Relaxed structures: Fm-3m Cu(111) on R-3m KYS2(0001)

14 cells of Cu(111) on 6 of KYS2(0001), with [2-31] along [1-100]; the film is strained by +4.4% and +4.4% in the plane and −2.9% along its normal. The learned potential PET-MAD placed the film on the substrate, for up to three pairs of terminations. DFT then relaxed up to 6 Å on each side of the interface, with the rest of the substrate held and the rest of the film rigid, and the same atoms of each slab alone.

The interface (Cu84K18S36Y18), relaxed in r2SCAN+rVV10:
156
Lattice="-6.0398 -3.4871 0 6.0398 -10.4613 0 0 0 48" pbc="T T F"
K 1.987 -10.478 6.884
K -0.027 -6.991 6.884
K -2.04 -3.504 6.884
S 2.004 -8.141 8.722
S -0.009 -4.654 8.722
S -2.022 -1.166 8.722
S 0.005 -11.619 8.759
S -2.008 -8.132 8.759
S -4.022 -4.645 8.759
Y -0.021 -9.311 10.247
Y 4.042 -9.292 10.199
Y -2.035 -5.824 10.247
Y 2.029 -5.805 10.199
Y -4.048 -2.337 10.247
Y 0.015 -2.318 10.199
S 2.028 -10.451 11.713
S 6.023 -10.469 11.714
S 0.015 -6.964 11.713
S 4.01 -6.982 11.714
S -1.998 -3.477 11.713
S 1.997 -3.495 11.714
K 0 -11.624 13.844
K -2.013 -8.136 13.844
K 2.013 -8.136 13.844
K -4.026 -4.649 13.844
K 0 -4.649 13.844
K -2.013 -1.162 13.844
S 0 -9.299 15.995
S 4.026 -9.299 15.995
S -2.013 -5.812 15.995
S 2.013 -5.812 15.995
S -4.027 -2.325 15.995
S 0 -2.325 15.995
Y 2.013 -10.461 17.48
Y 0 -6.974 17.48
Y 4.027 -6.974 17.48
Y -2.013 -3.487 17.48
Y 2.013 -3.487 17.48
Y 0 0 17.48
S 0 -11.624 18.966
S -2.013 -8.136 18.966
S 2.013 -8.136 18.966
S -4.026 -4.649 18.966
S 0 -4.649 18.966
S -2.013 -1.162 18.966
K 0 -9.299 21.116
K 4.026 -9.299 21.116
K -2.013 -5.812 21.116
K 2.013 -5.812 21.116
K -4.027 -2.325 21.116
K 0 -2.325 21.116
S -2.002 -10.454 23.255
S 2 -10.468 23.25
S -4.015 -6.966 23.255
S -0.013 -6.981 23.25
S -6.028 -3.48 23.255
S -2.026 -3.494 23.251
Y 2.027 -8.128 24.735
Y 0.013 -4.641 24.736
Y -2 -1.154 24.735
Y -0.018 -11.632 24.778
Y -2.031 -8.145 24.778
Y -4.044 -4.659 24.779
S 2.023 -12.779 26.217
S 0.011 -9.291 26.217
S 4.018 -9.303 26.198
S -2.003 -5.805 26.219
S 2.004 -5.816 26.197
S -0.01 -2.329 26.199
K 2.026 -10.454 28.159
K 0.01 -6.967 28.16
K -2.007 -3.479 28.161
Cu 0.775 -12.96 31.241
Cu -0.956 -10.972 31.24
Cu 4.206 -9.981 31.244
Cu -2.683 -8.98 31.237
Cu 2.478 -7.987 31.247
Cu 1.624 -3.501 31.237
Cu -0.106 -1.514 31.237
Cu 1.627 -10.468 31.301
Cu -0.088 -8.482 31.268
Cu -1.815 -6.478 31.255
Cu 0.764 -5.986 31.276
Cu -3.541 -4.491 31.26
Cu -0.956 -4.005 31.278
Cu -2.689 -1.997 31.267
Cu 0.46 -11.481 33.207
Cu 3.068 -10.973 33.22
Cu 5.65 -10.48 33.188
Cu -1.257 -9.485 33.196
Cu 1.336 -8.972 33.222
Cu 3.923 -8.487 33.192
Cu -2.982 -7.491 33.19
Cu -0.395 -6.989 33.214
Cu 2.207 -6.493 33.202
Cu -4.71 -5.498 33.191
Cu -2.122 -4.999 33.214
Cu 0.481 -4.494 33.213
Cu -3.848 -3.003 33.206
Cu -1.252 -2.503 33.209
Cu -0.664 -12.465 35.178
Cu 1.924 -11.96 35.18
Cu 0.199 -9.969 35.179
Cu 2.793 -9.465 35.183
Cu -1.527 -7.978 35.177
Cu 1.065 -7.47 35.183
Cu 3.656 -6.983 35.178
Cu -3.254 -5.987 35.177
Cu -0.662 -5.481 35.181
Cu 1.932 -4.987 35.18
Cu -4.977 -3.993 35.176
Cu -2.389 -3.489 35.179
Cu 0.204 -2.992 35.181
Cu -1.519 -0.999 35.182
Cu 0.786 -12.948 37.154
Cu -0.94 -10.955 37.154
Cu 1.649 -10.457 37.154
Cu 4.237 -9.959 37.154
Cu -2.665 -8.962 37.154
Cu -0.077 -8.464 37.154
Cu 2.512 -7.966 37.154
Cu -1.802 -6.471 37.154
Cu 0.786 -5.973 37.154
Cu -3.528 -4.479 37.154
Cu -0.94 -3.981 37.154
Cu 1.649 -3.483 37.154
Cu -2.665 -1.988 37.154
Cu -0.077 -1.49 37.154
Cu 0.497 -11.457 39.134
Cu 3.085 -10.959 39.134
Cu 5.674 -10.461 39.134
Cu -1.229 -9.464 39.134
Cu 1.36 -8.966 39.134
Cu 3.948 -8.468 39.134
Cu -2.954 -7.472 39.134
Cu -0.366 -6.974 39.134
Cu 2.223 -6.476 39.134
Cu -4.68 -5.479 39.134
Cu -2.092 -4.981 39.134
Cu 0.497 -4.483 39.134
Cu -3.817 -2.988 39.134
Cu -1.229 -2.49 39.134
Cu -0.653 -12.453 41.095
Cu 1.936 -11.955 41.095
Cu 0.21 -9.962 41.095
Cu 2.799 -9.464 41.095
Cu -1.516 -7.97 41.095
Cu 1.073 -7.471 41.095
Cu 3.661 -6.973 41.095
Cu -3.241 -5.977 41.095
Cu -0.653 -5.479 41.095
Cu 1.936 -4.981 41.095
Cu -4.967 -3.984 41.095
Cu -2.378 -3.486 41.095
Cu 0.21 -2.988 41.095
Cu -1.516 -0.995 41.095

The strained slab of Fm-3m Cu(111) alone (Cu84), relaxed in r2SCAN+rVV10:
84
Lattice="-6.0398 -3.4871 0 6.0398 -10.4613 0 0 0 23.04" pbc="T T F"
Cu 0.755 -12.973 6.613
Cu -0.97 -10.981 6.613
Cu 1.618 -10.483 6.613
Cu 4.207 -9.985 6.613
Cu -2.696 -8.988 6.613
Cu -0.107 -8.49 6.613
Cu 2.481 -7.992 6.613
Cu -1.833 -6.497 6.613
Cu 0.755 -5.999 6.613
Cu -3.559 -4.505 6.613
Cu -0.97 -4.007 6.613
Cu 1.618 -3.509 6.613
Cu -2.696 -2.014 6.613
Cu -0.108 -1.516 6.613
Cu 0.462 -11.483 8.557
Cu 3.05 -10.984 8.557
Cu 5.639 -10.486 8.557
Cu -1.264 -9.49 8.557
Cu 1.325 -8.992 8.557
Cu 3.913 -8.494 8.557
Cu -2.989 -7.497 8.557
Cu -0.401 -6.999 8.557
Cu 2.188 -6.501 8.557
Cu -4.715 -5.505 8.557
Cu -2.127 -5.007 8.557
Cu 0.462 -4.508 8.557
Cu -3.852 -3.014 8.557
Cu -1.264 -2.516 8.557
Cu -0.677 -12.473 10.532
Cu 1.912 -11.975 10.532
Cu 0.186 -9.982 10.532
Cu 2.774 -9.484 10.532
Cu -1.54 -7.989 10.532
Cu 1.049 -7.491 10.532
Cu 3.637 -6.993 10.532
Cu -3.265 -5.997 10.532
Cu -0.677 -5.498 10.532
Cu 1.911 -5 10.532
Cu -4.991 -4.004 10.532
Cu -2.403 -3.506 10.532
Cu 0.186 -3.008 10.532
Cu -1.54 -1.015 10.532
Cu 0.766 -12.966 12.507
Cu -0.959 -10.973 12.507
Cu 1.629 -10.475 12.507
Cu 4.218 -9.977 12.507
Cu -2.685 -8.981 12.507
Cu -0.097 -8.483 12.507
Cu 2.492 -7.985 12.507
Cu -1.822 -6.49 12.507
Cu 0.766 -5.992 12.507
Cu -3.548 -4.497 12.507
Cu -0.96 -3.999 12.507
Cu 1.629 -3.501 12.507
Cu -2.685 -2.007 12.507
Cu -0.097 -1.509 12.507
Cu 0.477 -11.476 14.487
Cu 3.065 -10.978 14.487
Cu 5.654 -10.479 14.487
Cu -1.249 -9.483 14.487
Cu 1.34 -8.985 14.487
Cu 3.928 -8.487 14.487
Cu -2.974 -7.49 14.487
Cu -0.386 -6.992 14.487
Cu 2.203 -6.494 14.487
Cu -4.7 -5.498 14.487
Cu -2.112 -5 14.487
Cu 0.477 -4.502 14.487
Cu -3.837 -3.007 14.487
Cu -1.249 -2.509 14.487
Cu -0.673 -12.472 16.448
Cu 1.916 -11.973 16.448
Cu 0.19 -9.981 16.448
Cu 2.779 -9.483 16.448
Cu -1.536 -7.988 16.448
Cu 1.053 -7.49 16.448
Cu 3.641 -6.992 16.448
Cu -3.261 -5.996 16.448
Cu -0.673 -5.497 16.448
Cu 1.916 -4.999 16.448
Cu -4.987 -4.003 16.448
Cu -2.398 -3.505 16.448
Cu 0.19 -3.007 16.448
Cu -1.536 -1.014 16.448
